Relaxed structures: Im-3m Na(110) on R-3m CuAlO2(01-12)

4 cells of Na(110) on 3 of CuAlO2(01-12), with [1-10] along [01-1-1]; the film is strained by +1.6% and −0.6% in the plane and −0.6% along its normal. The learned potential PET-MAD placed the film on the substrate, for up to three pairs of terminations. DFT then relaxed up to 6 Å on each side of the interface, with the rest of the substrate held and the rest of the film rigid, and the same atoms of each slab alone.

The interface (Al24Cu24Na16O48), relaxed in r2SCAN+rVV10:
112
Lattice="0 5.8806 0 -8.5029 0 0 0 0 43.2" pbc="T T F"
O -7.087 2.818 7.301
O -4.253 2.818 7.301
O -1.418 2.818 7.301
Cu -7.086 1.032 7.789
Cu -4.251 1.032 7.789
Cu -1.417 1.032 7.789
Al -5.669 3.791 7.866
Al -2.835 3.791 7.866
Al -0.001 3.791 7.866
O -7.087 5.087 8.211
O -4.252 5.087 8.211
O -1.418 5.087 8.211
O -5.67 3.541 9.699
O -2.835 3.541 9.699
O -0.001 3.541 9.699
Al -7.087 4.711 10.14
Al -4.253 4.711 10.14
Al -1.418 4.711 10.14
Cu -8.502 1.752 10.171
Cu -5.668 1.752 10.171
Cu -2.833 1.752 10.171
O -5.669 5.853 10.648
O -2.835 5.853 10.648
O 0 5.853 10.648
O -7.086 4.255 11.996
O -4.252 4.255 11.996
O -1.417 4.255 11.996
Cu -7.086 2.466 12.506
Cu -4.252 2.466 12.506
Cu -1.417 2.466 12.506
Al -5.669 5.406 12.506
Al -2.834 5.406 12.506
Al 0 5.406 12.506
O -7.086 0.677 13.024
O -4.252 0.677 13.024
O -1.417 0.677 13.024
O -5.669 4.937 14.346
O -2.834 4.937 14.346
O 0 4.937 14.346
Al -7.086 0.208 14.864
Al -4.252 0.208 14.864
Al -1.417 0.208 14.864
Cu -5.669 3.148 14.864
Cu -2.834 3.148 14.864
Cu 0 3.148 14.864
O -5.669 1.36 15.382
O -2.834 1.36 15.382
O 0 1.36 15.382
O -7.086 5.62 16.703
O -4.252 5.62 16.703
O -1.417 5.62 16.703
Al -5.669 0.891 17.221
Al -2.834 0.891 17.221
Al 0 0.891 17.221
Cu -7.086 3.832 17.221
Cu -4.252 3.832 17.221
Cu -1.417 3.832 17.221
O -7.086 2.043 17.74
O -4.252 2.043 17.74
O -1.417 2.043 17.74
O -5.669 0.422 19.061
O -2.834 0.422 19.061
O 0 0.422 19.061
Al -7.086 1.574 19.579
Al -4.252 1.574 19.579
Al -1.417 1.574 19.579
Cu -5.669 4.515 19.579
Cu -2.834 4.515 19.579
Cu 0 4.515 19.579
O -5.668 2.729 20.095
O -2.834 2.727 20.094
O 0 2.727 20.094
O -7.083 1.119 21.427
O -4.253 1.118 21.427
O -1.416 1.11 21.427
Al -8.501 2.255 21.936
Al -5.668 2.265 21.94
Al -2.835 2.253 21.937
Cu -7.087 5.221 21.928
Cu -4.248 5.22 21.931
Cu -1.417 5.21 21.935
O -7.089 3.434 22.416
O -4.244 3.432 22.419
O -1.417 3.418 22.421
O -8.492 1.823 23.818
O -2.84 1.819 23.819
O -5.668 1.851 23.822
Al -1.415 3.039 24.233
Al -7.086 3.1 24.236
Al -4.246 3.091 24.24
Cu -5.667 0.026 24.29
Cu -8.496 5.874 24.311
Cu -2.837 5.869 24.323
O -5.665 4.102 24.835
O -2.813 4.056 24.88
O -0.017 4.064 24.867
Na -1.351 4.613 26.803
Na -5.542 4.579 27.067
Na -7.766 1.564 27.376
Na -3.352 1.591 27.372
Na -7.709 4.607 30.136
Na -5.55 1.678 30.211
Na -3.393 4.612 30.151
Na -1.299 1.675 30.277
Na -7.674 1.707 33.211
Na -3.422 1.707 33.211
Na -5.548 4.647 33.211
Na -1.297 4.647 33.211
Na -5.548 1.711 36.15
Na -1.296 1.711 36.15
Na -7.674 4.652 36.15
Na -3.422 4.652 36.15

The strained slab of Im-3m Na(110) alone (Na16), relaxed in r2SCAN+rVV10:
16
Lattice="0 5.8806 0 -8.5029 0 0 0 0 22.4" pbc="T T F"
Na -5.532 4.612 6.805
Na -1.278 4.612 6.823
Na -7.659 1.681 6.894
Na -3.405 1.673 6.907
Na -7.674 4.637 9.7
Na -3.41 4.634 9.708
Na -5.543 1.699 9.753
Na -1.29 1.699 9.757
Na -7.665 1.723 12.656
Na -3.413 1.723 12.656
Na -5.539 4.664 12.656
Na -1.287 4.664 12.656
Na -5.539 1.727 15.595
Na -1.287 1.727 15.595
Na -7.664 4.668 15.595
Na -3.413 4.668 15.595
